Relaxed structures from a DFT study of one Mo atom on free-standing monolayer 1T-PtS2 with one S vacancy in the upper face

They can include metastable forms and reference structures, such as a clean host or a free molecule. Learned potentials proposed many of the starting structures, and made any amorphous part.

A slab (MoPt16S31, net moment 2 μB), relaxed in r2SCAN+rVV10:
48
Lattice="14.0943 0 0 -7.0471 12.206 0 0 0 16" pbc="T T F"
Mo 12.025 1.194 6.177
S 10.146 2.279 6.884
S -0.006 1.964 7.345
S 3.584 2.056 7.308
S 6.974 2.052 7.284
S -1.749 5.075 7.262
S 1.768 5.07 7.315
S 5.266 5.097 7.323
S 8.757 5.14 7.283
S -3.515 8.127 7.317
S 0.01 8.132 7.3
S 3.54 8.14 7.315
S 7.059 8.074 7.309
S -5.249 11.168 7.309
S -1.749 11.187 7.317
S 1.777 11.183 7.262
S 5.343 11.229 7.345
Pt 1.78 0.949 8.514
Pt 8.801 1.037 8.46
Pt -0.011 4.051 8.539
Pt 7.027 4.08 8.549
Pt 10.55 4.065 8.459
Pt -1.748 7.105 8.547
Pt 0.02 10.167 8.547
Pt 3.533 10.19 8.539
Pt 7.116 10.19 8.514
Pt 5.28 1.009 8.583
Pt 3.507 4.048 8.582
Pt 1.771 7.115 8.556
Pt 5.295 7.145 8.582
Pt 8.814 7.129 8.582
Pt -3.495 10.155 8.566
Pt 12.483 0.93 8.764
S 8.814 3.048 9.73
S 7.099 0 9.788
S 10.582 0.042 9.765
S 1.73 2.984 9.797
S 5.285 3.049 9.823
S 12.302 3.021 9.765
S -3.498 6.058 9.787
S 0.008 6.069 9.781
S 3.523 6.103 9.816
S 7.049 6.105 9.823
S -1.727 9.134 9.806
S -5.275 9.186 9.816
S 1.795 9.164 9.781
S 5.328 9.216 9.797
S -3.545 12.181 9.816

A slab (MoPt16S31, net moment 4 μB), relaxed in r2SCAN+rVV10:
48
Lattice="14.0943 0 0 -7.0471 12.206 0 0 0 16" pbc="T T F"
Mo 14.092 0.001 5.937
S -0.002 2.022 7.285
S -5.299 11.196 7.286
S 5.295 11.196 7.286
S 7.045 2.038 7.531
S 3.571 2.064 7.472
S 10.519 2.064 7.471
S -1.762 5.105 7.52
S 1.758 5.105 7.52
S 5.286 5.086 7.531
S 8.805 5.086 7.531
S -3.51 8.131 7.521
S -0.002 8.139 7.546
S 3.505 8.131 7.521
S 7.045 8.082 7.472
S -1.75 11.18 7.521
S 1.745 11.18 7.521
Pt 1.718 0.994 8.563
Pt 12.372 0.994 8.563
Pt 7.045 10.221 8.563
Pt -0.002 4.076 8.741
Pt -3.52 10.17 8.741
Pt 3.516 10.17 8.741
Pt 5.264 1.016 8.759
Pt 8.826 1.016 8.759
Pt 3.51 4.054 8.759
Pt 7.045 4.07 8.782
Pt 10.58 4.054 8.759
Pt -1.76 7.124 8.79
Pt 1.756 7.124 8.79
Pt 5.291 7.139 8.759
Pt 8.799 7.139 8.759
Pt -0.002 10.168 8.79
S 3.411 0.017 9.925
S 10.679 0.017 9.925
S 1.718 2.95 9.925
S 12.372 2.95 9.924
S 5.351 9.243 9.925
S 8.738 9.243 9.925
S 7.045 0.014 10.01
S 5.272 3.046 10.02
S 8.818 3.046 10.019
S 3.532 6.098 10.01
S 7.045 6.117 10.02
S 10.558 6.098 10.01
S -0.002 6.15 10.062
S -1.723 9.132 10.063
S 1.72 9.133 10.062

A slab (MoPt16S31), relaxed in r2SCAN+rVV10:
48
Lattice="14.0943 0 0 -7.0471 12.206 0 0 0 16" pbc="T T F"
S 3.654 2.115 6.68
S 10.436 2.115 6.68
S 7.045 7.975 6.685
S -0.002 2.032 6.757
S 7.045 2.03 6.779
S -1.768 5.087 6.777
S 1.764 5.087 6.777
S 5.279 5.09 6.782
S 8.811 5.09 6.782
S -3.529 8.135 6.779
S -0.002 8.139 6.769
S 3.524 8.135 6.779
S -5.295 11.193 6.764
S -1.763 11.192 6.775
S 1.759 11.192 6.775
S 5.291 11.193 6.765
Pt 1.795 1.037 7.97
Pt 5.29 1.022 8.025
Pt 8.8 1.022 8.025
Pt 12.296 1.037 7.971
Pt -0.002 4.071 8.014
Pt 3.529 4.075 8.027
Pt 7.045 4.069 8.016
Pt 10.561 4.074 8.027
Pt -1.764 7.121 8.024
Pt 1.759 7.121 8.024
Pt 5.283 7.111 8.03
Pt 8.807 7.111 8.03
Pt 7.045 10.132 7.966
Pt -3.525 10.172 8.014
Pt -0.002 10.173 8.022
Pt 3.521 10.172 8.015
Mo -0.001 0.028 9.32
S 3.506 0.003 9.26
S 10.584 0.004 9.26
S 1.754 3.037 9.262
S 12.335 3.037 9.262
S 5.287 3.054 9.271
S 8.803 3.054 9.271
S -3.514 6.109 9.293
S -0.002 6.098 9.267
S 3.509 6.109 9.293
S 7.045 6.097 9.274
S -1.766 9.157 9.267
S 1.762 9.157 9.268
S 5.296 9.169 9.259
S 8.795 9.169 9.258
S -0.002 12.198 9.285

A slab (MoPt16S31), relaxed in r2SCAN+rVV10:
48
Lattice="14.0943 0 0 -7.0471 12.206 0 0 0 16" pbc="T T F"
Pt 2.399 0.748 6.388
S 3.935 2.32 6.698
S -5.359 10.805 6.696
S -0.057 2.018 7.037
S -1.779 11.207 7.014
S 5.229 11.205 7.036
S 7.075 2.046 7.104
S 10.52 2.062 7.104
S -1.78 5.079 7.11
S 1.729 5.081 7.068
S 5.266 5.132 7.119
S 8.803 5.106 7.114
S -3.54 8.109 7.074
S -0.025 8.131 7.079
S 3.505 8.133 7.097
S 7.01 8.118 7.101
S 1.737 11.204 7.086
Pt -3.565 10.177 8.229
Pt 6.984 10.273 8.244
Pt 12.352 0.965 8.289
Pt 5.281 1.056 8.254
Pt -0.019 4.044 8.318
Pt 3.507 4.062 8.279
Pt 7.039 4.09 8.344
Pt -1.786 7.12 8.337
Pt 1.733 7.113 8.329
Pt -0.034 10.179 8.308
Pt 3.494 10.18 8.317
Pt 8.8 1.023 8.359
Pt 10.567 4.059 8.369
Pt 5.264 7.148 8.376
Pt 8.778 7.156 8.352
Mo 1.263 0.717 8.561
S 3.424 0.036 9.439
S 1.714 2.906 9.499
S 5.257 3.051 9.543
S -5.334 9.247 9.529
S -1.818 9.2 9.541
S 12.347 2.99 9.58
S 8.788 3.059 9.609
S -0.016 6.092 9.584
S 3.47 6.076 9.599
S 7.028 6.123 9.612
S 10.547 6.119 9.596
S 1.728 9.158 9.573
S 5.299 9.259 9.569
S -0.057 12.197 9.574
S 3.545 12.195 9.582

A slab (MoPt16S31), relaxed in r2SCAN+rVV10:
48
Lattice="14.0943 0 0 -7.0471 12.206 0 0 0 16" pbc="T T F"
S -0.106 2.084 6.425
S -5.297 11.077 6.425
S 3.591 2.075 6.474
S 10.474 2.06 6.5
S -1.799 5.044 6.512
S 8.762 5.061 6.549
S 7.019 8.044 6.5
S -3.581 8.13 6.512
S -0.018 8.13 6.541
S 3.492 8.116 6.54
S 1.725 11.176 6.54
S 5.259 11.176 6.476
S 6.994 2.022 6.577
S 5.246 5.05 6.577
S 1.738 5.086 6.575
S -1.776 11.172 6.575
Mo 1.71 0.99 7.254
Pt 12.33 0.966 7.677
Pt 6.999 10.199 7.677
Pt 8.798 1.002 7.794
Pt 10.545 4.035 7.791
Pt -0.042 4.077 7.802
Pt 7.013 4.051 7.826
Pt -1.801 7.1 7.754
Pt 1.735 7.12 7.81
Pt 5.264 7.122 7.794
Pt 8.765 7.119 7.791
Pt -3.539 10.135 7.803
Pt -0.015 10.152 7.81
Pt 3.505 10.163 7.756
Pt 5.264 0.969 7.862
Pt 3.469 4.078 7.862
S 12.317 2.974 9.007
S -0.061 6.102 9.029
S 10.545 6.091 9.021
S -1.795 9.106 9.03
S 1.755 9.153 9.049
S 5.296 9.202 8.983
S 8.732 9.184 9.007
S 3.568 12.196 8.983
S 5.243 3.03 9.091
S 8.79 3.032 9.053
S 3.511 6.127 9.061
S 7.019 6.101 9.053
S 0.012 12.188 9.061
S 1.651 3.449 9.365
S -3.237 11.915 9.365
Pt 2.191 1.267 9.575

A slab (MoPt16S31), relaxed in r2SCAN+rVV10:
48
Lattice="14.0943 0 0 -7.0471 12.206 0 0 0 16" pbc="T T F"
S 3.647 2.208 6.589
S 0.052 2.057 6.743
S -5.212 11.13 6.686
S 7.028 2.04 6.803
S 10.552 2.061 6.769
S -1.723 5.093 6.78
S 1.798 5.142 6.775
S 5.336 5.147 6.774
S 8.841 5.091 6.783
S -3.485 8.143 6.779
S 7.082 8.117 6.755
S 0.036 8.173 6.793
S 3.566 8.179 6.791
S -1.753 11.202 6.785
S 1.783 11.22 6.788
S 5.338 11.219 6.759
Mo 2.043 1.038 7.93
Pt 5.227 1.04 8.029
Pt 8.818 1.04 8.044
Pt 12.385 1.052 7.962
Pt 0.056 4.085 8.017
Pt 3.567 4.136 8.007
Pt 7.071 4.09 8.028
Pt 10.611 4.075 8.034
Pt -1.722 7.129 8.029
Pt 8.843 7.134 8.026
Pt 1.799 7.162 8.037
Pt 5.326 7.168 8.043
Pt -3.487 10.159 8.038
Pt 0.022 10.203 8.04
Pt 3.567 10.216 8.02
Pt 7.099 10.19 7.963
S 7.009 0.048 9.267
S 10.634 0.048 9.252
S -1.694 3.045 9.254
S 1.822 3.116 9.305
S 5.29 3.086 9.272
S 8.833 3.075 9.287
S -3.483 6.112 9.275
S 0.042 6.12 9.275
S 7.085 6.121 9.277
S 3.56 6.151 9.289
S -5.273 9.181 9.259
S -1.723 9.155 9.293
S 1.8 9.202 9.285
S 5.343 9.227 9.266
Pt 0.21 0.121 9.357
S -3.488 12.123 9.41

A slab (MoPt16S31), relaxed in r2SCAN+rVV10:
48
Lattice="14.0943 0 0 -7.0471 12.206 0 0 0 16" pbc="T T F"
S 10.501 2.746 6.103
Mo 10.559 0.717 6.864
S -1.688 5.181 7.087
S 8.717 5.163 7.135
S 1.79 11.157 7.073
S 5.351 11.17 7.099
S 0.021 2.002 7.151
S 3.554 2.056 7.21
S 1.792 5.095 7.196
S 5.281 5.069 7.232
S 7.055 8.048 7.191
S -3.532 8.139 7.221
S 3.547 8.114 7.188
S 0.007 8.168 7.209
S -5.274 11.175 7.219
S 7.023 1.954 7.285
S -1.782 11.19 7.266
Pt 10.576 4.081 8.173
Pt 1.727 0.977 8.399
Pt 7.049 4.048 8.448
Pt 0.003 4.071 8.37
Pt -1.754 7.125 8.446
Pt 1.774 7.127 8.445
Pt 3.56 10.161 8.396
Pt 7.094 10.177 8.405
Pt 5.227 1.003 8.524
Pt 12.518 0.951 8.471
Pt 3.506 4.05 8.479
Pt 5.296 7.121 8.472
Pt 8.805 7.119 8.476
Pt -3.537 10.162 8.488
Pt -0.033 10.184 8.52
Pt 8.726 0.923 8.578
S 8.917 3.02 9.521
S 12.297 3.006 9.481
S 1.699 3.005 9.671
S 5.282 3.049 9.739
S 10.59 6.017 9.651
S 0.008 6.086 9.665
S 3.518 6.103 9.71
S 7.05 6.078 9.711
S -1.748 9.15 9.727
S 1.806 9.175 9.686
S 5.306 9.197 9.67
S 8.776 9.184 9.714
S -3.627 12.193 9.736
S 3.617 12.186 9.691
S -0.204 12.125 9.897
